Relaxed structures: I4/mcm W5Si3(110) on Fd-3m Si(111)

3 cells of W5Si3(110) on 8 of Si(111), with [1-1-3] along [2-31]; the film is strained by +4.0% and −2.0% in the plane and −0.4% along its normal. The learned potential PET-MAD placed the film on the substrate, for up to three pairs of terminations. DFT then relaxed up to 6 Å on each side of the interface, with the rest of the substrate held and the rest of the film rigid, and the same atoms of each slab alone.

The strained slab of I4/mcm W5Si3(110) alone (36 Si and 60 W atoms), relaxed in r2SCAN+rVV10:
96
Lattice="-1.9202 9.9774 0 -9.6007 -3.3258 0 0 0 25.6" pbc="T T F"
Si -5.351 -0.773 6.475
Si -2.791 3.662 6.475
Si -9.832 4.77 6.475
W -7.751 -2.341 6.754
W -2.954 0.802 6.755
W -9.994 1.911 6.755
W -5.191 2.093 6.754
W -7.434 6.345 6.755
W -2.631 6.528 6.754
W -7.405 0.416 7.515
W -0.735 2.478 7.515
W -7.775 3.586 7.515
W -4.845 4.85 7.515
W -5.215 8.021 7.515
W -2.285 9.285 7.515
W -5.984 -1.867 8.917
W -4.718 0.325 8.916
W -3.424 2.567 8.917
W -10.464 3.676 8.917
W -2.158 4.759 8.916
W -9.198 5.868 8.916
Si -8.582 -1.864 8.957
Si -2.12 0.32 8.956
Si -9.161 1.428 8.956
Si -6.022 2.57 8.957
Si -6.601 5.863 8.956
Si -3.462 7.005 8.957
W -7.372 0.395 10.275
W -0.77 2.498 10.275
W -7.811 3.606 10.275
W -4.812 4.829 10.275
W -5.25 8.041 10.275
W -2.252 9.264 10.275
Si -5.351 -0.77 11.187
Si -2.791 3.664 11.187
Si -9.831 4.773 11.187
W -7.801 -2.311 11.283
W -2.9 0.771 11.282
W -9.941 1.879 11.282
W -5.241 2.123 11.283
W -7.381 6.314 11.282
W -2.681 6.558 11.283
Si -8.873 -0.216 12.3
Si -0.55 0.893 12.296
Si -7.59 2.001 12.296
Si -6.313 4.219 12.3
Si -5.03 6.436 12.296
Si -3.752 8.653 12.3
W -4.192 -1.442 13.303
W -6.512 -0.1 13.303
W -1.632 2.993 13.303
W -8.672 4.101 13.303
W -3.952 4.334 13.303
W -10.992 5.443 13.303
Si -4.071 1.445 13.425
Si -1.511 5.88 13.425
Si -8.552 6.988 13.425
W -8.665 -1.813 14.311
W -2.036 0.273 14.31
W -9.077 1.382 14.31
W -6.105 2.622 14.311
W -6.517 5.816 14.31
W -3.545 7.056 14.311
W -5.99 -1.881 15.642
W -4.715 0.335 15.639
W -3.43 2.553 15.642
W -10.47 3.662 15.642
W -2.154 4.77 15.639
W -9.195 5.878 15.639
Si -7.298 0.343 15.682
Si -0.85 2.541 15.684
Si -7.891 3.649 15.684
Si -4.738 4.778 15.682
Si -5.33 8.084 15.684
Si -2.178 9.212 15.682
W -8.626 -1.838 17.058
W -2.077 0.295 17.065
W -9.118 1.404 17.065
W -6.066 2.596 17.058
W -6.558 5.838 17.065
W -3.505 7.031 17.058
W -6.526 -0.095 17.998
Si -4.077 1.435 18.033
W -1.618 2.982 18.003
W -8.659 4.091 18.003
W -3.965 4.339 17.998
W -11.006 5.448 17.998
Si -1.517 5.87 18.033
Si -8.557 6.978 18.033
W -6.098 8.525 18.003
Si -8.873 -0.219 19.093
Si -0.547 0.888 19.095
Si -7.587 1.997 19.095
Si -6.312 4.215 19.093
Si -5.027 6.431 19.095
Si -3.752 8.65 19.093

The interface (8 H, 164 Si and 60 W atoms), relaxed in r2SCAN+rVV10:
232
Lattice="-1.9202 9.9774 0 -9.6007 -3.3258 0 0 0 53.76" pbc="T T F"
H -9.589 -3.32 7.379
H -7.669 0.006 7.379
H -3.829 0.006 7.379
H -9.589 3.332 7.379
H -5.749 3.332 7.379
H -1.909 3.332 7.379
H -7.669 6.657 7.379
H -3.829 6.657 7.379
Si -9.592 -3.322 8.873
Si -7.672 0.004 8.873
Si -3.832 0.004 8.873
Si -9.592 3.33 8.873
Si -5.752 3.33 8.873
Si -1.911 3.33 8.873
Si -7.672 6.655 8.873
Si -3.832 6.655 8.873
Si -7.673 -2.215 9.629
Si -9.593 1.111 9.629
Si -5.753 1.111 9.629
Si -1.912 1.111 9.629
Si -7.673 4.437 9.629
Si -3.833 4.437 9.629
Si -5.753 7.763 9.629
Si -1.912 7.763 9.629
Si -7.671 -2.214 11.978
Si -9.591 1.112 11.978
Si -5.751 1.112 11.978
Si -1.911 1.112 11.978
Si -7.671 4.438 11.978
Si -3.831 4.438 11.978
Si -5.751 7.764 11.978
Si -1.911 7.764 11.978
Si -9.591 -1.106 12.757
Si -5.751 -1.106 12.757
Si -7.671 2.22 12.757
Si -3.831 2.22 12.757
Si -9.591 5.546 12.757
Si -5.751 5.546 12.757
Si -1.91 5.546 12.757
Si -3.831 8.872 12.757
Si -9.601 -1.109 15.104
Si -5.76 -1.109 15.104
Si -7.681 2.217 15.104
Si -3.84 2.217 15.104
Si -9.601 5.543 15.104
Si -5.76 5.543 15.104
Si -1.92 5.543 15.104
Si -3.84 8.869 15.104
Si -7.681 0 15.888
Si -3.84 0 15.888
Si 0 0 15.888
Si -9.601 3.326 15.888
Si -5.76 3.326 15.888
Si -1.92 3.326 15.888
Si -7.681 6.652 15.888
Si -3.84 6.652 15.888
Si -7.681 0 18.24
Si -3.84 0 18.24
Si 0 0 18.24
Si -9.601 3.326 18.24
Si -5.76 3.326 18.24
Si -1.92 3.326 18.24
Si -7.681 6.652 18.24
Si -3.84 6.652 18.24
Si -7.681 -2.217 19.024
Si -9.601 1.109 19.024
Si -5.76 1.109 19.024
Si -1.92 1.109 19.024
Si -7.681 4.434 19.024
Si -3.84 4.434 19.024
Si -5.76 7.76 19.024
Si -1.92 7.76 19.024
Si -7.681 -2.217 21.375
Si -9.601 1.109 21.375
Si -5.76 1.109 21.375
Si -1.92 1.109 21.375
Si -7.681 4.434 21.375
Si -3.84 4.434 21.375
Si -5.76 7.76 21.375
Si -1.92 7.76 21.375
Si -9.601 -1.109 22.159
Si -5.76 -1.109 22.159
Si -7.681 2.217 22.159
Si -3.84 2.217 22.159
Si -9.601 5.543 22.159
Si -5.76 5.543 22.159
Si -1.92 5.543 22.159
Si -3.84 8.869 22.159
Si -9.601 -1.109 24.511
Si -5.76 -1.109 24.511
Si -7.681 2.217 24.511
Si -3.84 2.217 24.511
Si -9.601 5.543 24.511
Si -5.76 5.543 24.511
Si -1.92 5.543 24.511
Si -3.84 8.869 24.511
Si -7.681 0 25.295
Si -3.84 0 25.295
Si 0 0 25.295
Si -9.601 3.326 25.295
Si -5.76 3.326 25.295
Si -1.92 3.326 25.295
Si -7.681 6.652 25.295
Si -3.84 6.652 25.295
Si -7.701 0.03 27.627
Si -3.869 0.001 27.649
Si -0.021 0.028 27.642
Si -7.703 6.678 27.601
Si -9.607 3.33 27.652
Si -5.766 3.308 27.668
Si -1.964 3.329 27.682
Si -3.857 6.656 27.672
Si -7.686 -2.181 28.363
Si -9.628 1.111 28.44
Si -7.682 4.481 28.37
Si -5.811 7.755 28.415
Si -1.912 7.791 28.41
Si -5.79 1.077 28.48
Si -1.952 1.097 28.459
Si -3.887 4.449 28.502
Si -7.611 -2.088 30.696
Si -7.598 4.473 30.72
Si -1.959 1.073 30.817
Si -9.559 1.174 30.802
Si -5.863 7.751 30.765
Si -1.832 7.797 30.751
Si -5.813 1.042 30.855
Si -3.916 4.442 30.88
Si -3.868 8.715 31.544
Si -9.591 -1.156 31.591
Si -1.988 5.621 31.609
Si -9.609 5.747 31.567
Si -3.892 2.173 31.685
Si -7.62 2.312 31.687
Si -5.787 -1.168 31.944
Si -5.701 5.71 31.969
Si -7.917 5.01 33.102
Si -3.493 -0.314 33.174
Si -0.917 4.006 33.175
Si -7.018 0.211 34.048
W -9.123 7.042 33.974
W -4.22 7.646 34.019
Si -1.884 8.997 34.033
W -9.536 -1.44 34.141
W -4.47 1.708 34.142
W -7.024 2.914 34.146
Si -4.525 4.35 34.05
W -1.94 6.113 34.163
W -6.329 5.82 34.817
W -5.118 -1.158 34.856
W -9.029 1.364 35.023
W -2.474 3.28 35.005
W -9.499 4.402 35.02
W -1.938 0.292 35.06
W -7.657 -0.987 36.347
W -3.799 5.64 36.327
Si -8.233 6.752 36.293
Si -5.184 7.827 36.314
W -6.373 1.202 36.428
Si -3.819 1.211 36.442
Si -0.616 2.368 36.44
Si -7.657 3.471 36.437
W -5.118 3.464 36.441
Si -1.229 5.679 36.448
W -10.832 6.744 36.403
W -2.573 7.911 36.413
W -4.996 -1.076 37.72
W -2.451 3.38 37.746
W -9.481 4.505 37.74
W -6.484 5.735 37.727
W -1.995 0.169 37.757
W -9.03 1.283 37.759
Si -7.036 0.058 38.645
Si -4.43 4.628 38.644
Si -1.893 8.993 38.665
W -9.459 -1.432 38.763
W -4.58 1.662 38.76
W -6.899 3.002 38.763
W -2.02 6.096 38.76
W -9.061 7.205 38.76
W -4.339 7.436 38.763
Si -3.503 -0.44 39.764
Si -2.22 1.777 39.76
Si -9.261 2.885 39.76
Si -0.943 3.994 39.764
Si -7.983 5.103 39.764
Si -6.7 7.32 39.76
W -5.862 -0.558 40.767
W -1.142 -0.325 40.767
W -8.182 0.784 40.767
W -3.302 3.877 40.767
W -10.343 4.985 40.767
W -5.622 5.218 40.767
Si -8.302 -2.105 40.888
Si -5.742 2.329 40.888
Si -3.182 6.764 40.888
W -3.711 1.165 41.778
W -0.731 2.388 41.777
W -7.771 3.497 41.777
W -1.151 5.599 41.778
W -8.191 6.708 41.778
W -5.211 7.931 41.777
W -7.647 -1.017 43.123
Si -5.082 -1.028 43.118
Si -1.923 0.136 43.117
Si -8.963 1.245 43.117
W -6.398 1.239 43.115
W -5.087 3.418 43.123
Si -2.522 3.406 43.118
Si -9.563 4.514 43.118
Si -6.403 5.679 43.117
W -3.838 5.673 43.115
W -10.879 6.782 43.115
W -2.527 7.852 43.123
W -3.786 1.041 44.55
W -0.655 2.513 44.555
W -7.695 3.622 44.555
W -1.226 5.475 44.55
W -8.267 6.584 44.55
W -5.135 8.056 44.555
W -5.862 -0.573 45.391
W -1.145 -0.303 45.393
W -8.185 0.806 45.393
W -3.301 3.862 45.391
W -10.342 4.97 45.391
W -5.625 5.24 45.393
Si -8.308 -2.118 45.513
Si -5.748 2.316 45.513
Si -3.188 6.75 45.513
Si -2.228 1.778 46.419
Si -9.269 2.887 46.419
Si -6.709 7.321 46.419

The strained slab of I4/mcm W5Si3(110) alone (36 Si and 60 W atoms), relaxed in r2SCAN+rVV10:
96
Lattice="-1.9202 9.9774 0 -9.6007 -3.3258 0 0 0 26.88" pbc="T T F"
Si -3.541 -0.401 6.81
Si -0.981 4.033 6.81
Si -8.022 5.142 6.81
Si -7.064 0.149 7.638
Si -4.503 4.585 7.637
Si -1.943 9.019 7.638
W -9.513 -1.365 7.843
W -4.611 1.671 7.843
W -6.953 3.07 7.843
W -2.051 6.105 7.843
W -9.092 7.213 7.843
W -4.393 7.504 7.843
W -5.092 -1.164 8.663
W -1.99 0.363 8.662
W -9.03 1.472 8.662
W -2.532 3.27 8.663
W -9.573 4.378 8.663
W -6.47 5.906 8.663
W -7.724 -0.92 10.045
W -6.401 1.226 10.045
W -5.163 3.514 10.045
W -3.841 5.66 10.045
W -10.88 6.768 10.045
W -2.603 7.948 10.045
Si -3.842 1.256 10.101
Si -0.683 2.371 10.102
Si -7.722 3.482 10.102
Si -1.282 5.689 10.101
Si -8.321 6.801 10.101
Si -5.162 7.916 10.102
W -5.046 -1.022 11.421
W -2.038 0.217 11.421
W -9.079 1.326 11.421
W -2.486 3.413 11.421
W -9.526 4.521 11.421
W -6.518 5.76 11.421
Si -7.062 0.153 12.318
Si -4.502 4.587 12.318
Si -1.942 9.021 12.318
W -9.5 -1.394 12.437
W -4.621 1.7 12.434
W -6.94 3.041 12.437
W -2.061 6.135 12.434
W -9.102 7.243 12.434
W -4.38 7.475 12.437
Si -3.544 -0.402 13.438
Si -2.261 1.815 13.434
Si -9.302 2.924 13.434
Si -0.983 4.033 13.438
Si -8.024 5.141 13.438
Si -6.741 7.358 13.434
W -5.903 -0.519 14.441
W -1.183 -0.286 14.44
W -8.223 0.823 14.44
W -3.343 3.915 14.441
W -10.383 5.024 14.441
W -5.663 5.257 14.44
Si -8.343 -2.067 14.562
Si -5.783 2.368 14.562
Si -3.223 6.802 14.562
W -3.752 1.204 15.451
W -0.772 2.427 15.45
W -7.812 3.535 15.45
W -1.192 5.638 15.451
W -8.232 6.747 15.451
W -5.252 7.97 15.45
W -7.688 -0.978 16.796
Si -5.123 -0.99 16.792
Si -1.964 0.175 16.791
Si -9.004 1.283 16.791
W -6.439 1.278 16.789
Si -2.563 3.445 16.792
W -5.128 3.456 16.796
Si -9.604 4.553 16.792
Si -6.444 5.718 16.791
W -3.879 5.712 16.789
W -10.919 6.821 16.789
W -2.568 7.891 16.796
W -3.827 1.08 18.224
W -0.696 2.552 18.229
W -7.736 3.66 18.229
W -1.267 5.514 18.224
W -8.308 6.623 18.224
W -5.176 8.095 18.229
W -5.903 -0.534 19.064
W -1.186 -0.264 19.067
W -8.226 0.844 19.067
W -3.342 3.9 19.064
W -10.383 5.009 19.064
W -5.666 5.279 19.067
Si -8.349 -2.08 19.187
Si -5.789 2.355 19.187
Si -3.229 6.789 19.187
Si -2.269 1.817 20.093
Si -9.31 2.925 20.093
Si -6.75 7.36 20.093

The interface (8 H, 164 Si and 60 W atoms), relaxed in r2SCAN+rVV10:
232
Lattice="-1.9202 9.9774 0 -9.6007 -3.3258 0 0 0 51.84" pbc="T T F"
H -9.589 -3.32 6.624
H -7.669 0.006 6.624
H -3.829 0.006 6.624
H -9.589 3.332 6.624
H -5.749 3.332 6.624
H -1.909 3.332 6.624
H -7.669 6.657 6.624
H -3.829 6.657 6.624
Si -9.592 -3.322 8.117
Si -7.672 0.004 8.117
Si -3.832 0.004 8.117
Si -9.592 3.33 8.117
Si -5.752 3.33 8.117
Si -1.911 3.33 8.117
Si -7.672 6.655 8.117
Si -3.832 6.655 8.117
Si -7.673 -2.215 8.874
Si -9.593 1.111 8.874
Si -5.753 1.111 8.874
Si -1.912 1.111 8.874
Si -7.673 4.437 8.874
Si -3.833 4.437 8.874
Si -5.753 7.763 8.874
Si -1.912 7.763 8.874
Si -7.671 -2.214 11.223
Si -9.591 1.112 11.223
Si -5.751 1.112 11.223
Si -1.911 1.112 11.223
Si -7.671 4.438 11.223
Si -3.831 4.438 11.223
Si -5.751 7.764 11.223
Si -1.911 7.764 11.223
Si -9.591 -1.106 12.002
Si -5.751 -1.106 12.002
Si -7.671 2.22 12.002
Si -3.831 2.22 12.002
Si -9.591 5.546 12.002
Si -5.751 5.546 12.002
Si -1.91 5.546 12.002
Si -3.831 8.872 12.002
Si -9.601 -1.109 14.349
Si -5.76 -1.109 14.349
Si -7.681 2.217 14.349
Si -3.84 2.217 14.349
Si -9.601 5.543 14.349
Si -5.76 5.543 14.349
Si -1.92 5.543 14.349
Si -3.84 8.869 14.349
Si -7.681 0 15.133
Si -3.84 0 15.133
Si 0 0 15.133
Si -9.601 3.326 15.133
Si -5.76 3.326 15.133
Si -1.92 3.326 15.133
Si -7.681 6.652 15.133
Si -3.84 6.652 15.133
Si -7.681 0 17.485
Si -3.84 0 17.485
Si 0 0 17.485
Si -9.601 3.326 17.485
Si -5.76 3.326 17.485
Si -1.92 3.326 17.485
Si -7.681 6.652 17.485
Si -3.84 6.652 17.485
Si -7.681 -2.217 18.268
Si -9.601 1.109 18.268
Si -5.76 1.109 18.268
Si -1.92 1.109 18.268
Si -7.681 4.434 18.268
Si -3.84 4.434 18.268
Si -5.76 7.76 18.268
Si -1.92 7.76 18.268
Si -7.681 -2.217 20.62
Si -9.601 1.109 20.62
Si -5.76 1.109 20.62
Si -1.92 1.109 20.62
Si -7.681 4.434 20.62
Si -3.84 4.434 20.62
Si -5.76 7.76 20.62
Si -1.92 7.76 20.62
Si -9.601 -1.109 21.404
Si -5.76 -1.109 21.404
Si -7.681 2.217 21.404
Si -3.84 2.217 21.404
Si -9.601 5.543 21.404
Si -5.76 5.543 21.404
Si -1.92 5.543 21.404
Si -3.84 8.869 21.404
Si -9.601 -1.109 23.756
Si -5.76 -1.109 23.756
Si -7.681 2.217 23.756
Si -3.84 2.217 23.756
Si -9.601 5.543 23.756
Si -5.76 5.543 23.756
Si -1.92 5.543 23.756
Si -3.84 8.869 23.756
Si -7.681 0 24.54
Si -3.84 0 24.54
Si 0 0 24.54
Si -9.601 3.326 24.54
Si -5.76 3.326 24.54
Si -1.92 3.326 24.54
Si -7.681 6.652 24.54
Si -3.84 6.652 24.54
Si -7.687 -0.009 26.934
Si -3.844 -0.026 26.862
Si -9.622 3.299 26.857
Si -5.776 3.333 26.9
Si -1.901 3.337 26.863
Si -7.671 6.682 26.858
Si -3.833 6.657 26.934
Si -11.474 6.622 26.95
Si -5.737 1.101 27.649
Si -1.928 1.109 27.558
Si -7.744 4.469 27.568
Si -9.615 1.122 27.73
Si -3.824 4.412 27.651
Si -5.777 7.761 27.728
Si -7.616 -2.225 27.765
Si -1.88 7.705 27.767
Si -1.979 1.134 29.867
Si -7.86 4.537 29.878
Si -5.717 1.122 29.992
Si -3.831 4.387 29.994
Si -9.714 1.12 30.148
Si -5.833 7.847 30.146
Si -7.514 -2.251 30.164
Si -1.803 7.62 30.167
Si -9.565 -1.198 30.54
Si -7.673 2.311 30.531
Si -5.84 5.485 30.531
Si -3.743 8.867 30.544
Si -3.834 2.211 30.935
Si -5.737 -0.902 31.216
Si -2.091 5.405 31.231
Si -9.625 5.557 31.191
Si -8.566 0.533 32.729
Si -4.737 7.204 32.726
Si -9.888 -1.648 32.773
Si -7.283 2.744 32.756
Si -5.964 4.951 32.761
Si -3.46 9.408 32.766
Si -3.896 1.977 33.407
W -6.271 0.472 33.732
W -3.49 5.269 33.715
W -10.648 6.172 33.741
W -3.951 -0.802 33.793
Si -10.755 3.373 33.792
W -1.246 3.907 33.786
W -8.422 4.885 33.761
Si -8.273 7.67 33.789
W -8.366 -1.133 34.739
W -1.881 1.102 34.672
W -8.751 2.181 34.736
W -5.652 3.279 34.655
W -6.255 6.513 34.732
W -3.19 7.839 34.739
W -4.4 1.091 36.048
W -3.143 3.275 35.956
W -5.689 -1.157 36.106
Si -10.142 -0.039 36.104
Si -6.984 1.067 36.086
W -10.16 4.404 36.12
Si -7.544 4.373 36.08
Si -4.408 5.53 36.079
W -1.831 5.521 36.104
W -8.882 6.616 36.118
Si -11.491 6.65 36.082
Si -5.038 8.802 36.108
W -8.353 -1.076 37.472
W -1.746 1.031 37.458
W -8.767 2.125 37.474
W -5.773 3.352 37.461
W -6.212 6.553 37.472
W -3.234 7.793 37.473
Si -3.767 2.184 38.337
Si -10.808 3.293 38.337
Si -8.248 7.727 38.337
W -3.884 -0.702 38.456
W -6.203 0.639 38.459
W -1.324 3.733 38.456
W -8.364 4.841 38.456
W -3.643 5.073 38.459
W -10.683 6.182 38.459
Si -9.847 -1.695 39.46
Si -8.564 0.522 39.456
Si -7.287 2.739 39.46
Si -6.004 4.957 39.456
Si -4.726 7.174 39.46
Si -3.444 9.391 39.456
W -7.482 -1.58 40.457
W -2.607 1.516 40.46
W -9.648 2.625 40.46
W -4.922 2.854 40.457
W -7.088 7.059 40.46
W -2.362 7.288 40.457
Si -5.045 -0.035 40.567
Si -2.485 4.399 40.567
Si -9.526 5.507 40.567
W -10.059 -0.092 41.479
W -0.029 0.028 41.478
W -7.07 1.137 41.478
W -7.499 4.342 41.479
W -4.509 5.571 41.478
W -4.939 8.776 41.479
Si -8.281 -1.129 42.784
W -5.677 -1.125 42.834
W -4.413 1.059 42.836
Si -1.811 1.053 42.789
Si -8.852 2.162 42.789
Si -5.721 3.305 42.784
W -3.117 3.309 42.834
W -10.158 4.418 42.834
W -1.853 5.494 42.836
W -8.893 6.602 42.836
Si -6.292 6.596 42.789
Si -3.161 7.739 42.784
W -10.083 -0.077 44.186
W -0.003 0.011 44.185
W -7.044 1.12 44.185
W -7.523 4.357 44.186
W -4.484 5.554 44.185
W -4.963 8.791 44.186
W -7.432 -1.612 45
W -2.675 1.555 44.999
W -9.716 2.664 44.999
W -4.872 2.822 45
W -7.156 7.098 44.999
W -2.312 7.256 45
Si -5.048 -0.04 45.253
Si -2.487 4.394 45.253
Si -9.528 5.503 45.253

The strained slab of I4/mcm W5Si3(110) alone (36 Si and 60 W atoms), relaxed in r2SCAN+rVV10:
96
Lattice="-1.9202 9.9774 0 -9.6007 -3.3258 0 0 0 25.6" pbc="T T F"
Si -9.839 -1.701 6.559
Si -8.56 0.516 6.559
Si -7.279 2.733 6.559
Si -6 4.95 6.559
Si -4.719 7.167 6.559
Si -3.439 9.385 6.559
Si -3.759 2.178 7.511
Si -10.8 3.287 7.511
Si -8.24 7.721 7.511
W -3.858 -0.721 7.619
W -6.221 0.644 7.62
W -1.298 3.714 7.619
W -8.338 4.822 7.619
W -3.661 5.078 7.62
W -10.701 6.187 7.62
W -8.315 -1.103 8.583
W -1.763 1.027 8.584
W -8.803 2.135 8.584
W -5.755 3.331 8.583
W -6.243 6.57 8.584
W -3.195 7.766 8.583
W -5.688 -1.163 9.917
Si -10.144 -0.047 9.937
Si -6.975 1.079 9.938
W -4.39 1.086 9.916
W -3.128 3.272 9.917
W -10.169 4.38 9.917
Si -7.584 4.387 9.937
Si -4.415 5.513 9.938
W -1.83 5.52 9.916
Si -11.456 6.622 9.938
W -8.87 6.629 9.916
Si -5.024 8.821 9.937
W -8.348 -1.085 11.301
W -1.731 1.009 11.302
W -8.771 2.118 11.302
W -5.788 3.35 11.301
W -6.211 6.552 11.302
W -3.227 7.784 11.301
Si -3.761 2.178 12.179
Si -10.802 3.287 12.179
Si -8.241 7.721 12.179
W -3.878 -0.708 12.298
W -6.197 0.633 12.301
W -1.318 3.727 12.298
W -8.358 4.835 12.298
W -3.636 5.067 12.301
W -10.677 6.176 12.301
Si -9.841 -1.701 13.302
Si -8.558 0.516 13.297
Si -7.28 2.733 13.302
Si -5.998 4.951 13.297
Si -4.72 7.168 13.302
Si -3.438 9.385 13.297
W -7.476 -1.586 14.299
W -2.601 1.51 14.302
W -9.642 2.619 14.302
W -4.916 2.848 14.299
W -7.082 7.053 14.302
W -2.356 7.282 14.299
Si -5.039 -0.041 14.409
Si -2.479 4.393 14.409
Si -9.52 5.502 14.409
W -10.053 -0.098 15.321
W -0.023 0.022 15.32
W -7.063 1.131 15.32
W -7.493 4.336 15.321
W -4.503 5.565 15.32
W -4.933 8.771 15.321
Si -8.275 -1.135 16.626
Si -1.805 1.047 16.63
Si -8.846 2.156 16.63
Si -5.715 3.299 16.626
Si -6.285 6.59 16.63
Si -3.154 7.734 16.626
W -5.671 -1.131 16.676
W -4.407 1.053 16.678
W -3.111 3.304 16.676
W -10.151 4.412 16.676
W -1.846 5.488 16.678
W -8.887 6.596 16.678
W -9.598 -3.32 18.027
W -10.077 -0.083 18.028
W -7.038 1.114 18.027
W -7.517 4.351 18.028
W -4.477 5.549 18.027
W -4.956 8.785 18.028
W -7.426 -1.618 18.842
W -2.669 1.549 18.841
W -9.71 2.658 18.841
W -4.866 2.816 18.842
W -7.15 7.092 18.841
W -2.305 7.251 18.842
Si -5.041 -0.046 19.095
Si -2.481 4.388 19.095
Si -9.522 5.497 19.095
